Relaxed point defects in FeAl3Co4 (Im-3m)

Each is one defect in a periodic cell, named by the atoms that it adds and removes. Nearby atoms may have rearranged, and its site needn't be the most stable one. Unless it was free, the lattice is the bulk crystal's, which may come from another functional.

One Fe vacancy (Al24Co32Fe7, net moment 41.3 μB), relaxed in r2SCAN:
63
Lattice="5.6514 5.6514 -5.6514 5.6514 5.6514 5.6514 5.6514 -5.6514 5.6514" pbc="T T T"
Co 7.055 7.053 -4.219
Al 5.651 5.649 -2.807
Co 4.232 4.23 -1.413
Co 7.07 4.238 -1.413
Co 7.067 7.065 -1.416
Al 2.808 2.806 -0.035
Al 5.657 2.833 0.003
Al 8.475 2.832 0.006
Fe 5.65 5.648 -0.003
Al 8.486 5.647 -0.005
Fe 11.301 5.653 0.002
Al 8.478 8.476 -0.009
Al 11.302 8.457 0.001
Co 4.224 1.414 1.394
Co 7.064 1.417 1.412
Co 9.904 1.409 1.399
Co 4.241 4.24 1.411
Co 9.893 4.239 1.41
Co 7.067 4.256 1.427
Co 7.065 7.064 1.383
Co 9.883 7.063 1.42
Co 9.899 9.897 1.404
Al 2.834 -0.007 2.828
Al 5.649 0.004 2.817
Al 8.478 0.007 2.825
Fe 2.83 2.828 2.823
Al 5.646 2.822 2.818
Fe 8.481 2.827 2.822
Al 11.297 2.832 2.828
Al 11.308 5.647 2.817
Al 5.676 5.674 2.849
Al 8.459 5.684 2.844
Fe 8.474 8.472 2.829
Al 11.312 8.476 2.825
Co 4.258 -1.429 4.236
Co 7.065 -1.384 4.238
Co 4.24 1.411 4.233
Co 7.067 1.415 4.236
Co 9.891 1.417 4.239
Co 7.055 4.218 4.248
Co 12.716 4.238 4.233
Co 4.252 4.251 4.241
Co 9.876 4.256 4.236
Co 9.92 7.064 4.238
Co 12.719 7.065 4.236
Co 15.522 7.053 4.248
Al 5.676 -2.85 5.627
Al 11.3 2.833 5.646
Co 5.665 5.664 5.638
Al 8.454 5.674 5.627
Al 8.486 0.004 5.654
Al 8.485 2.822 5.657
Fe 11.306 5.648 5.653
Al 14.11 5.649 5.652
Co 7.067 -1.429 7.045
Co 7.07 1.411 7.063
Co 9.909 1.414 7.079
Co 9.892 4.24 7.062
Co 12.716 4.23 7.071
Co 7.062 4.251 7.051
Al 8.475 -0.007 8.469
Fe 8.48 2.828 8.473
Al 11.338 2.806 8.495

One Co vacancy (Al24Co31Fe8, net moment 41.4 μB), relaxed in r2SCAN:
63
Lattice="5.6514 5.6514 -5.6514 5.6514 5.6514 5.6514 5.6514 -5.6514 5.6514" pbc="T T T"
Co 4.248 4.248 -4.237
Al 5.67 5.67 -2.856
Fe 2.831 2.831 -2.828
Al 5.645 2.821 -2.82
Co 4.223 1.413 -1.397
Co 7.063 1.414 -1.413
Co 4.239 4.239 -1.413
Co 7.064 4.254 -1.429
Co 7.061 7.061 -1.386
Fe 0 0 0
Al 2.795 0.018 0.018
Al 8.469 0.001 0.001
Al 2.808 2.808 0.03
Al 5.656 2.832 -0.006
Al 8.473 2.831 -0.007
Fe 5.646 5.646 0.002
Al 8.484 5.646 0.004
Al 8.476 8.476 0.008
Co 4.223 -1.397 1.413
Co 7.063 -1.413 1.414
Co 4.266 1.409 1.409
Co 7.064 1.413 1.413
Co 9.863 1.416 1.416
Co 4.229 4.229 1.412
Co 7.066 4.239 1.411
Co 9.906 4.223 1.413
Co 7.064 7.064 1.413
Co 9.89 7.063 1.414
Fe 2.831 -2.828 2.831
Al 5.645 -2.82 2.821
Al 2.808 0.03 2.808
Al 5.656 -0.006 2.832
Al 8.473 -0.007 2.831
Fe 2.826 2.826 2.826
Al 5.659 2.825 2.825
Fe 8.475 2.831 2.831
Al 11.333 2.808 2.808
Al 8.483 5.645 2.821
Al 5.652 5.652 2.818
Al 11.297 5.656 2.832
Co 4.248 -4.237 4.248
Co 4.239 -1.413 4.239
Co 4.229 1.412 4.229
Co 7.066 1.411 4.239
Co 9.906 1.413 4.223
Co 4.239 4.239 4.239
Co 7.066 4.248 4.248
Co 9.89 4.239 4.239
Co 12.714 4.229 4.229
Co 7.068 7.068 4.211
Co 7.064 -1.429 4.254
Fe 5.646 0.002 5.646
Al 8.484 0.004 5.646
Al 8.483 2.821 5.645
Fe 11.305 5.646 5.646
Al 5.67 -2.856 5.67
Al 5.652 2.818 5.652
Al 11.297 2.832 5.656
Co 7.061 -1.386 7.061
Co 7.064 1.413 7.064
Co 9.89 1.414 7.063
Co 7.068 4.211 7.068
Al 8.476 0.008 8.476

One Al vacancy (Al23Co32Fe8, net moment 45.1 μB), relaxed in r2SCAN:
63
Lattice="5.6514 5.6514 -5.6514 5.6514 5.6514 5.6514 5.6514 -5.6514 5.6514" pbc="T T T"
Co 7.054 4.245 -4.235
Al 5.656 2.823 -2.823
Fe 8.47 2.829 -2.828
Al 8.482 5.641 -2.819
Co 4.235 1.415 -1.415
Co 7.077 1.408 -1.402
Co 7.061 4.241 -1.418
Co 9.889 4.214 -1.395
Co 9.891 7.056 -1.408
Al 2.824 0.001 0.001
Al 8.514 0.025 0.025
Fe 11.289 0.015 0.015
Al 5.645 2.832 -0.011
Al 8.49 2.797 0.029
Al 11.264 2.771 0.038
Al 8.475 5.648 -0.002
Fe 5.653 5.653 -0.009
Al 8.475 8.473 -0.005
Co 4.235 -1.415 1.415
Co 7.077 -1.402 1.408
Co 4.239 1.406 1.406
Co 7.024 1.407 1.407
Co 12.721 1.442 1.442
Co 7.067 4.232 1.405
Co 12.689 4.208 1.433
Co 7.065 7.065 1.41
Co 9.886 7.062 1.413
Co 9.888 9.856 1.41
Co 9.915 4.228 1.45
Al 5.656 -2.823 2.823
Fe 8.47 -2.828 2.829
Al 5.645 -0.011 2.832
Al 8.49 0.029 2.797
Al 11.264 0.038 2.771
Fe 2.859 2.827 2.827
Al 5.646 2.825 2.825
Fe 8.468 2.805 2.805
Co 11.268 2.797 2.797
Al 5.652 5.652 2.818
Al 8.47 5.656 2.828
Al 11.304 5.666 2.831
Co 7.054 -4.235 4.245
Co 7.061 -1.418 4.241
Co 9.889 -1.395 4.214
Co 7.067 1.405 4.232
Co 12.689 1.433 4.208
Co 9.915 1.45 4.228
Co 7.061 4.24 4.24
Co 9.904 4.215 4.215
Co 12.687 4.202 4.202
Co 15.539 4.248 4.248
Al 8.482 -2.819 5.641
Al 8.475 -0.002 5.648
Fe 11.298 5.639 5.639
Fe 5.653 -0.009 5.653
Al 5.652 2.818 5.652
Al 8.47 2.828 5.656
Al 11.304 2.831 5.666
Co 9.891 -1.408 7.056
Co 7.065 1.41 7.065
Co 9.886 1.413 7.062
Al 8.475 -0.005 8.473
Co 9.888 1.41 9.856
